Relaxed crystal structures

Ti3CBi (Cmcm), relaxed in r2SCAN+rVV10:
{"group": "Cmcm", "cell": {"a": 3.266, "b": 11.74, "c": 8.335}, "sites": [["Ti", "4c", 0, 0.0357, 0.25], ["Ti", "8f", 0, 0.3884, 0.0462], ["C", "4a", 0, 0, 0], ["Bi", "4c", 0, 0.7424, 0.25]]}

Ti3CBi (Pm-3m), relaxed in r2SCAN+rVV10:
{"group": "Pm-3m", "cell": {"a": 4.281}, "sites": [["Ti", "3c", 0, 0.5, 0.5], ["Bi", "1a", 0, 0, 0], ["C", "1b", 0.5, 0.5, 0.5]]}

CsPb3Bi (I4mm), relaxed in r2SCAN+rVV10:
{"group": "I4mm", "cell": {"a": 5.397, "c": 13.367}, "sites": [["Cs", "2a", 0, 0, 0], ["Pb", "2a", 0, 0, 0.3735], ["Pb", "4b", 0, 0.5, 0.2458], ["Bi", "2a", 0, 0, 0.6139]]}

Hf3CBi (Cmcm), relaxed in r2SCAN+rVV10:
{"group": "Cmcm", "cell": {"a": 3.498, "b": 11.994, "c": 8.853}, "sites": [["Hf", "4c", 0, 0.043, 0.25], ["Hf", "8f", 0, 0.3811, 0.0495], ["C", "4a", 0, 0, 0], ["Bi", "4c", 0, 0.7434, 0.25]]}

Hf3CBi (Pm-3m), relaxed in r2SCAN+rVV10:
{"group": "Pm-3m", "cell": {"a": 4.539}, "sites": [["Hf", "3c", 0, 0.5, 0.5], ["Bi", "1a", 0, 0, 0], ["C", "1b", 0.5, 0.5, 0.5]]}

Hf3TlC (Pm-3m), relaxed in r2SCAN+rVV10:
{"group": "Pm-3m", "cell": {"a": 4.49}, "sites": [["Hf", "3c", 0, 0.5, 0.5], ["Tl", "1a", 0, 0, 0], ["C", "1b", 0.5, 0.5, 0.5]]}

Y3CBi (Cmmm), relaxed in r2SCAN+rVV10:
{"group": "Cmmm", "cell": {"a": 6.813, "b": 14.547, "c": 4.85}, "sites": [["Y", "4e", 0.25, 0.25, 0], ["Y", "4g", 0.2386, 0, 0], ["Y", "4j", 0, 0.1299, 0.5], ["C", "4i", 0, 0.1278, 0], ["Bi", "4j", 0, 0.3641, 0.5]]}

Y3CBi (Pm-3m), relaxed in r2SCAN+rVV10:
{"group": "Pm-3m", "cell": {"a": 4.898}, "sites": [["Y", "3c", 0, 0.5, 0.5], ["Bi", "1a", 0, 0, 0], ["C", "1b", 0.5, 0.5, 0.5]]}

Zr3BiTe (P21/m), relaxed in r2SCAN+rVV10:
{"group": "P2_1/m", "cell": {"a": 7.502, "b": 3.897, "c": 8.409, "beta": 91.26}, "sites": [["Zr", "2e", 0.005, 0.25, 0.3449], ["Zr", "2e", 0.1367, 0.25, 0.9317], ["Zr", "2e", 0.5604, 0.25, 0.1601], ["Bi", "2e", 0.7413, 0.25, 0.8184], ["Te", "2e", 0.2839, 0.25, 0.6003]]}

Zr3BiTe (P4/nmm), relaxed in r2SCAN+rVV10:
{"group": "P4/nmm", "origin": 2, "cell": {"a": 3.81, "c": 17.589}, "sites": [["Bi", "2c", 0.25, 0.25, 0.0682], ["Zr", "2c", 0.25, 0.25, 0.8543], ["Zr", "2c", 0.25, 0.25, 0.2434], ["Zr", "2c", 0.25, 0.25, 0.6548], ["Te", "2c", 0.25, 0.25, 0.4153]]}
